Relaxed structures from a DFT study of monolayer GaS on a polar monolayer of CuInP2S6; √3×√3 on 1×1 cells, rotated by 30°, the polar layer strained to fit

They can include metastable forms, forms that only their symmetry keeps from distorting, and reference structures, such as a clean host or a free molecule. Many lattices were held, and may come from another functional.

A free-standing sheet (2 Ga and 2 S atoms), relaxed in r2SCAN+rVV10 with the lattice free:
4
Lattice="3.0972 -1.7882 0 3.0972 1.7882 0 0 0 19" pbc="T T F"
S 0 0 7.204
Ga 2.065 0 8.281
Ga 2.065 0 10.719
S 0 0 11.796

A free-standing sheet (1 Cu, 1 In, 2 P and 6 S atoms), relaxed in r2SCAN+rVV10:
10
Lattice="5.3645 -3.0972 0 5.3645 3.0972 0 0 0 18" pbc="T T F"
S 5.317 -1.144 7.33
S 1.715 -0.936 7.33
S 3.697 2.08 7.33
P 0 0 7.849
In 7.153 0 8.769
P 0 0 10.073
Cu 3.576 0 10.356
S 7.014 -2.009 10.665
S 8.962 0.885 10.665
S 5.482 1.124 10.665

A free-standing sheet (2 Ga and 2 S atoms), relaxed in rev-vdW-DF2 with the lattice free:
4
Lattice="3.1181 -1.8002 0 3.1181 1.8002 0 0 0 19" pbc="T T F"
S 0 0 7.18
Ga 2.079 0 8.273
Ga 2.079 0 10.727
S 0 0 11.82

A free-standing sheet (1 Cu, 1 In, 2 P and 6 S atoms), relaxed in rev-vdW-DF2:
10
Lattice="5.4006 -3.1181 0 5.4006 3.1181 0 0 0 18" pbc="T T F"
S 5.333 -1.147 7.315
S 1.741 -0.927 7.315
S 3.727 2.074 7.315
P 0 0 7.838
In 7.201 0 8.749
P 0 0 10.08
Cu 3.6 0 10.382
S 7.064 -2.012 10.679
S 9.012 0.887 10.679
S 5.527 1.125 10.679

A free-standing sheet (1 Cu, 6 Ga, 1 In, 2 P and 12 S atoms), loosely relaxed in rev-vdW-DF2:
22
Lattice="5.4006 -3.1181 0 5.4006 3.1181 0 0 0 26" pbc="T T F"
S 5.531 -1.048 7.151
S 8.944 -0.922 7.151
S 7.128 1.971 7.151
P 7.201 0 7.674
In 3.6 0 8.579
P 7.201 0 9.918
Cu 0 0 10.251
S 7.335 -1.994 10.518
S 5.407 0.881 10.518
S 8.861 1.113 10.518
S 3.603 -2.081 14.194
S 1.797 1.038 14.194
S 5.401 1.043 14.194
Ga 0 0 15.294
Ga 3.6 0 15.285
Ga 7.201 0 15.287
Ga 0 0 17.745
Ga 3.6 0 17.739
Ga 7.201 0 17.741
S 3.599 -2.078 18.835
S 1.802 1.04 18.835
S 5.4 1.038 18.835

A free-standing sheet (1 Cu, 6 Ga, 1 In, 2 P and 12 S atoms), loosely relaxed in rev-vdW-DF2:
22
Lattice="5.4006 -3.1181 0 5.4006 3.1181 0 0 0 26" pbc="T T F"
S 5.531 -1.049 7.429
S 8.944 -0.922 7.429
S 7.127 1.97 7.429
P 7.201 0 7.951
In 3.6 0 8.855
P 7.201 0 10.198
Cu 0 0 10.522
S 7.331 -1.998 10.792
S 5.405 0.886 10.792
S 8.866 1.112 10.792
S 1.797 -1.037 13.917
S 5.4 -1.043 13.917
S 3.604 2.08 13.917
Ga 3.6 -2.079 15.012
Ga 1.801 1.04 15.012
Ga 5.401 1.039 15.012
Ga 3.599 -2.078 17.465
Ga 1.802 1.041 17.465
Ga 5.401 1.037 17.465
S 1.799 -1.038 18.558
S 5.4 -1.041 18.558
S 3.602 2.079 18.558

A free-standing sheet (1 Cu, 6 Ga, 1 In, 2 P and 12 S atoms), loosely relaxed in rev-vdW-DF2:
22
Lattice="5.4006 -3.1181 0 5.4006 3.1181 0 0 0 26" pbc="T T F"
S 5.531 -1.049 7.443
S 8.944 -0.922 7.443
S 7.127 1.97 7.443
P 7.201 0 7.965
In 3.6 0 8.87
P 7.201 0 10.212
Cu 0 0 10.527
S 7.33 -1.999 10.807
S 5.405 0.887 10.807
S 8.867 1.112 10.807
S 5.4 -1.051 13.907
S 1.79 -1.033 13.907
S 3.611 2.084 13.907
Ga 0 0 15.017
Ga 3.6 0 14.992
Ga 7.201 0 14.992
Ga 3.6 0 17.448
Ga 7.201 0 17.448
Ga 0 0 17.464
S 1.804 -1.042 18.547
S 5.401 -1.034 18.547
S 3.596 2.076 18.547

A free-standing sheet (1 Cu, 6 Ga, 1 In, 2 P and 12 S atoms), loosely relaxed in rev-vdW-DF2:
22
Lattice="5.4006 -3.1181 0 5.4006 3.1181 0 0 0 26" pbc="T T F"
S 5.532 -1.051 7.41
S 8.945 -0.919 7.41
S 7.125 1.97 7.41
P 7.201 0 7.932
In 3.6 0 8.832
P 7.201 0 10.176
Cu 0 0 10.559
S 7.342 -1.994 10.774
S 5.403 0.875 10.774
S 8.857 1.12 10.774
S 0 0 13.927
S 3.6 0 13.935
S 7.201 0 13.948
Ga 3.603 -2.075 15.03
Ga 1.802 1.035 15.03
Ga 5.396 1.04 15.03
Ga 3.605 -2.08 17.483
Ga 1.797 1.036 17.483
Ga 5.399 1.044 17.483
S 0 0 18.583
S 3.6 0 18.575
S 7.201 0 18.571

A free-standing sheet (1 Cu, 6 Ga, 1 In, 2 P and 12 S atoms), loosely relaxed in rev-vdW-DF2:
22
Lattice="5.4006 -3.1181 0 5.4006 3.1181 0 0 0 26" pbc="T T F"
S 5.53 -1.048 7.151
S 8.944 -0.922 7.151
S 7.128 1.971 7.151
P 7.201 0 7.674
In 3.6 0 8.579
P 7.201 0 9.918
Cu 0 0 10.25
S 7.335 -1.994 10.517
S 5.407 0.881 10.517
S 8.861 1.113 10.517
S 3.601 -2.08 14.195
S 1.799 1.039 14.195
S 5.401 1.041 14.195
Ga 1.8 -1.039 15.289
Ga 5.401 -1.039 15.289
Ga 3.6 2.079 15.289
Ga 1.801 -1.039 17.742
Ga 5.4 -1.039 17.742
Ga 3.6 2.078 17.742
S 3.601 -2.079 18.835
S 1.8 1.039 18.835
S 5.401 1.04 18.835

A free-standing sheet (1 Cu, 6 Ga, 1 In, 2 P and 12 S atoms), relaxed in r2SCAN+rVV10:
22
Lattice="5.3645 -3.0972 0 5.3645 3.0972 0 0 0 26" pbc="T T F"
S 5.489 -1.022 7.436
S 8.87 -0.93 7.436
S 7.099 1.952 7.436
P 7.153 0 7.957
In 3.576 0 8.859
P 7.153 0 10.182
Cu 0 0 10.579
S 7.285 -1.973 10.772
S 5.378 0.872 10.772
S 8.795 1.101 10.772
S 0 0 13.938
S 3.576 0 13.956
S 7.153 0 13.972
Ga 1.787 -1.025 15.03
Ga 5.359 -1.037 15.03
Ga 3.584 2.062 15.03
Ga 1.783 -1.026 17.468
Ga 5.362 -1.041 17.468
Ga 3.585 2.066 17.468
S 3.576 0 18.542
S 7.153 0 18.534
S 0 0 18.558

A free-standing sheet (1 Cu, 6 Ga, 1 In, 2 P and 12 S atoms), loosely relaxed in rev-vdW-DF2:
22
Lattice="5.4006 -3.1181 0 5.4006 3.1181 0 0 0 26" pbc="T T F"
S 3.727 -1.994 7.435
S 1.811 0.887 7.435
S 5.264 1.107 7.435
Cu 7.201 0 7.737
P 3.6 0 8.029
In 0 0 9.371
P 3.6 0 10.275
S 1.931 -1.061 10.795
S 5.354 -0.915 10.795
S 3.516 1.976 10.795
S 7.197 -2.074 13.913
S 5.407 1.04 13.913
S 8.999 1.034 13.913
Ga 0 0 15.006
Ga 3.6 0 14.999
Ga 7.201 0 15.013
Ga 0 0 17.46
Ga 3.6 0 17.455
Ga 7.201 0 17.464
S 3.602 -2.077 18.553
S 1.801 1.037 18.553
S 5.398 1.039 18.553

A free-standing sheet (1 Cu, 6 Ga, 1 In, 2 P and 12 S atoms), loosely relaxed in rev-vdW-DF2:
22
Lattice="5.4006 -3.1181 0 5.4006 3.1181 0 0 0 26" pbc="T T F"
S 3.726 -1.993 7.137
S 1.812 0.888 7.137
S 5.263 1.105 7.137
Cu 7.201 0 7.437
P 3.6 0 7.738
In 0 0 9.066
P 3.6 0 9.983
S 1.926 -1.042 10.506
S 5.34 -0.929 10.506
S 3.535 1.972 10.506
S 5.401 -1.039 14.207
S 9.001 -1.039 14.207
S 7.201 2.078 14.207
Ga 3.601 -2.078 15.301
Ga 1.8 1.039 15.301
Ga 5.4 1.039 15.301
Ga 3.601 -2.079 17.754
Ga 1.8 1.039 17.754
Ga 5.4 1.04 17.754
S 1.8 -1.039 18.848
S 5.401 -1.039 18.848
S 3.6 2.079 18.848

A free-standing sheet (1 Cu, 6 Ga, 1 In, 2 P and 12 S atoms), loosely relaxed in rev-vdW-DF2:
22
Lattice="5.4006 -3.1181 0 5.4006 3.1181 0 0 0 26" pbc="T T F"
S 3.727 -1.993 7.417
S 1.811 0.887 7.417
S 5.263 1.106 7.417
Cu 7.201 0 7.714
P 3.6 0 8.016
In 0 0 9.347
P 3.6 0 10.261
S 1.926 -1.047 10.781
S 5.345 -0.926 10.781
S 3.53 1.973 10.781
S 0 0 13.936
S 7.201 0 13.938
S 3.6 0 13.955
Ga 5.404 -1.042 15.036
Ga 9.002 -1.035 15.036
Ga 7.196 2.077 15.036
Ga 1.8 -1.04 17.489
Ga 5.401 -1.039 17.489
Ga 3.6 2.079 17.489
S 0 0 18.582
S 3.6 0 18.583
S 7.201 0 18.583

A free-standing sheet (1 Cu, 6 Ga, 1 In, 2 P and 12 S atoms), loosely relaxed in rev-vdW-DF2:
22
Lattice="5.4006 -3.1181 0 5.4006 3.1181 0 0 0 26" pbc="T T F"
S 3.726 -1.993 7.137
S 1.812 0.888 7.137
S 5.263 1.105 7.137
Cu 7.201 0 7.436
P 3.6 0 7.737
In 0 0 9.065
P 3.6 0 9.982
S 1.926 -1.042 10.506
S 5.34 -0.929 10.506
S 3.535 1.972 10.506
S 5.402 -1.039 14.208
S 9 -1.039 14.208
S 7.201 2.077 14.208
Ga 0 0 15.301
Ga 3.6 0 15.301
Ga 7.201 0 15.304
Ga 0 0 17.754
Ga 3.6 0 17.755
Ga 7.201 0 17.756
S 1.8 -1.039 18.848
S 5.4 -1.04 18.848
S 3.601 2.078 18.848

A free-standing sheet (1 Cu, 6 Ga, 1 In, 2 P and 12 S atoms), loosely relaxed in rev-vdW-DF2:
22
Lattice="5.4006 -3.1181 0 5.4006 3.1181 0 0 0 26" pbc="T T F"
S 3.727 -1.993 7.422
S 1.811 0.887 7.422
S 5.263 1.106 7.422
Cu 7.201 0 7.719
P 3.6 0 8.02
In 0 0 9.351
P 3.6 0 10.265
S 1.926 -1.047 10.785
S 5.344 -0.926 10.785
S 3.531 1.973 10.785
S 0 0 13.933
S 7.201 0 13.935
S 3.6 0 13.951
Ga 7.197 -2.077 15.032
Ga 5.404 1.042 15.032
Ga 9.002 1.035 15.032
Ga 3.6 -2.079 17.486
Ga 1.8 1.04 17.486
Ga 5.401 1.039 17.486
S 0 0 18.578
S 3.6 0 18.579
S 7.201 0 18.579

A free-standing sheet (1 Cu, 6 Ga, 1 In, 2 P and 12 S atoms), relaxed in r2SCAN+rVV10:
22
Lattice="5.3645 -3.0972 0 5.3645 3.0972 0 0 0 26" pbc="T T F"
S 3.694 -1.973 7.421
S 1.809 0.885 7.421
S 5.226 1.088 7.421
Cu 7.153 0 7.739
P 3.576 0 8.01
In 0 0 9.319
P 3.576 0 10.235
S 1.912 -1.03 10.749
S 5.301 -0.927 10.749
S 3.517 1.957 10.749
S 7.151 -2.063 13.968
S 5.367 1.033 13.968
S 8.94 1.03 13.968
Ga 1.789 -1.032 15.044
Ga 5.364 -1.032 15.044
Ga 3.576 2.064 15.044
Ga 1.789 -1.032 17.481
Ga 5.364 -1.032 17.481
Ga 3.577 2.064 17.481
S 3.576 -2.065 18.558
S 1.788 1.033 18.558
S 5.365 1.032 18.558

A free-standing sheet (1 Cu, 6 Ga, 1 In, 2 P and 12 S atoms), relaxed in rev-vdW-DF2:
22
Lattice="5.4006 -3.1181 0 5.4006 3.1181 0 0 0 26" pbc="T T F"
S 5.532 -1.049 7.428
S 8.944 -0.92 7.428
S 7.126 1.97 7.428
P 7.201 0 7.952
In 3.6 0 8.845
P 7.201 0 10.198
Cu 0 0 10.609
S 7.344 -1.994 10.795
S 5.402 0.873 10.795
S 8.856 1.121 10.795
S 0 0 13.908
S 3.6 0 13.917
S 7.201 0 13.931
Ga 1.802 -1.035 15.012
Ga 5.396 -1.04 15.012
Ga 3.604 2.075 15.012
Ga 1.797 -1.036 17.465
Ga 5.399 -1.044 17.465
Ga 3.605 2.079 17.465
S 0 0 18.566
S 3.6 0 18.557
S 7.201 0 18.552

A free-standing sheet (1 Cu, 6 Ga, 1 In, 2 P and 12 S atoms), relaxed in rev-vdW-DF2:
22
Lattice="5.4006 -3.1181 0 5.4006 3.1181 0 0 0 26" pbc="T T F"
S 3.727 -1.994 7.419
S 1.81 0.887 7.419
S 5.263 1.107 7.419
Cu 7.201 0 7.72
P 3.6 0 8.013
In 0 0 9.355
P 3.6 0 10.259
S 1.931 -1.06 10.778
S 5.353 -0.916 10.778
S 3.517 1.975 10.778
S 7.199 -2.077 13.926
S 5.403 1.04 13.926
S 9 1.037 13.926
Ga 1.801 -1.039 15.02
Ga 5.4 -1.039 15.02
Ga 3.6 2.078 15.02
Ga 1.801 -1.038 17.473
Ga 5.4 -1.039 17.473
Ga 3.601 2.078 17.473
S 7.2 -2.078 18.566
S 5.401 1.039 18.566
S 9.001 1.039 18.566

A free-standing sheet (2 Ga and 2 S atoms), relaxed in optB86b-vdW with the lattice free:
4
Lattice="3.1107 -1.796 0 3.1107 1.796 0 0 0 19" pbc="T T F"
S 0 0 7.18
Ga 2.074 0 8.276
Ga 2.074 0 10.724
S 0 0 11.82

A free-standing sheet (1 Cu, 1 In, 2 P and 6 S atoms), relaxed in optB86b-vdW:
10
Lattice="5.3879 -3.1107 0 5.3879 3.1107 0 0 0 18" pbc="T T F"
S 5.316 -1.14 7.316
S 1.743 -0.923 7.316
S 3.717 2.063 7.316
P 0 0 7.837
In 7.184 0 8.751
P 0 0 10.078
Cu 3.592 0 10.364
S 7.049 -2.004 10.678
S 8.987 0.885 10.678
S 5.516 1.119 10.678

A free-standing sheet (1 Cu, 6 Ga, 1 In, 2 P and 12 S atoms), relaxed in optB86b-vdW:
22
Lattice="5.3879 -3.1107 0 5.3879 3.1107 0 0 0 26" pbc="T T F"
S 5.517 -1.052 7.426
S 8.929 -0.917 7.426
S 7.106 1.97 7.426
P 7.184 0 7.949
In 3.592 0 8.845
P 7.184 0 10.193
Cu 0 0 10.586
S 3.449 -1.989 10.791
S 5.386 0.871 10.791
S 1.94 1.118 10.791
S 0 0 13.907
S 3.592 0 13.917
S 7.184 0 13.93
Ga 1.797 -1.032 15.014
Ga 5.383 -1.039 15.014
Ga 3.596 2.071 15.014
Ga 1.793 -1.033 17.463
Ga 5.386 -1.042 17.463
Ga 3.597 2.075 17.463
S 0 0 18.567
S 3.592 0 18.558
S 7.184 0 18.552

A free-standing sheet (1 Cu, 6 Ga, 1 In, 2 P and 12 S atoms), relaxed in optB86b-vdW:
22
Lattice="5.3879 -3.1107 0 5.3879 3.1107 0 0 0 26" pbc="T T F"
S 3.72 -1.992 7.42
S 1.803 0.885 7.42
S 5.253 1.107 7.42
Cu 7.184 0 7.74
P 3.592 0 8.015
In 0 0 9.351
P 3.592 0 10.259
S 1.925 -1.062 10.776
S 5.345 -0.913 10.776
S 3.506 1.975 10.776
S 7.182 -2.072 13.925
S 5.39 1.038 13.925
S 8.979 1.034 13.925
Ga 1.797 -1.037 15.021
Ga 5.387 -1.036 15.021
Ga 3.592 2.073 15.021
Ga 1.797 -1.036 17.47
Ga 5.387 -1.037 17.47
Ga 3.592 2.073 17.47
S 7.184 -2.073 18.566
S 5.389 1.037 18.566
S 8.98 1.036 18.566
